Relaxed structures from a DFT study of a free-standing (01-12) film of 14 cation layers cut from α (corundum, R-3c) Al2O3; indexed on a 4.8 × 4.8 × 13.0 Å cell, bare

They can include metastable forms, forms that only their symmetry keeps from distorting, and reference structures, such as a clean host or a free molecule. Many lattices were held, and may come from another functional. Learned potentials proposed many of the starting structures, and made any amorphous part.

A film (28 Al and 42 O atoms), relaxed in r2SCAN+rVV10:
70
Lattice="4.7496 0 0 0 5.1177 0 0 0 36.9" pbc="T T F"
O 3.99 0.386 7.013
O 3.147 2.945 7.013
Al 4.624 2.052 7.419
Al 2.514 4.611 7.419
O 1.451 0.969 7.929
O 0.937 3.528 7.929
Al 2.367 2.409 8.695
Al 0.021 4.968 8.695
O 4.023 1.67 9.147
O 3.114 4.229 9.148
O 1.649 2.491 10.417
O 0.739 5.05 10.417
Al 0.01 1.722 10.812
Al 2.378 4.281 10.811
O 3.304 0.604 11.523
O 3.834 3.162 11.523
Al 2.387 2.049 12.211
Al 0.001 4.607 12.211
O 0.74 1.277 12.565
O 1.648 3.836 12.565
O 3.108 2.135 13.917
O 4.028 4.694 13.917
Al 0.006 1.365 14.27
Al 2.38 3.923 14.27
O 1.461 0.25 14.976
O 0.925 2.809 14.976
Al 2.381 1.694 15.685
Al 0.005 4.253 15.685
O 4.028 0.926 16.042
O 3.107 3.485 16.042
O 1.653 1.779 17.386
O 0.733 4.338 17.386
Al 0.006 1.011 17.743
Al 2.381 3.57 17.743
O 3.836 2.454 18.45
O 3.301 5.013 18.45
Al 2.381 1.339 19.157
Al 0.006 3.898 19.157
O 0.733 0.57 19.513
O 1.653 3.129 19.513
O 3.108 1.423 20.858
O 4.029 3.982 20.858
Al 0.005 0.655 21.215
Al 2.381 3.214 21.215
O 0.926 2.099 21.923
O 1.461 4.658 21.923
Al 2.38 0.985 22.629
Al 0.006 3.543 22.629
O 4.028 0.214 22.983
O 3.108 2.773 22.983
O 1.647 1.073 24.334
O 0.739 3.632 24.334
Al 0.001 0.301 24.688
Al 2.386 2.86 24.688
O 3.833 1.746 25.377
O 3.303 4.305 25.377
Al 2.378 0.628 26.088
Al 0.009 3.187 26.088
O 1.648 2.417 26.483
O 0.738 4.976 26.483
O 3.114 0.679 27.752
O 4.022 3.238 27.752
Al 2.366 2.499 28.204
Al 0.021 5.058 28.204
O 0.936 1.38 28.971
O 1.45 3.939 28.971
Al 2.513 0.297 29.481
Al 4.623 2.856 29.481
O 3.146 1.963 29.887
O 3.99 4.522 29.887
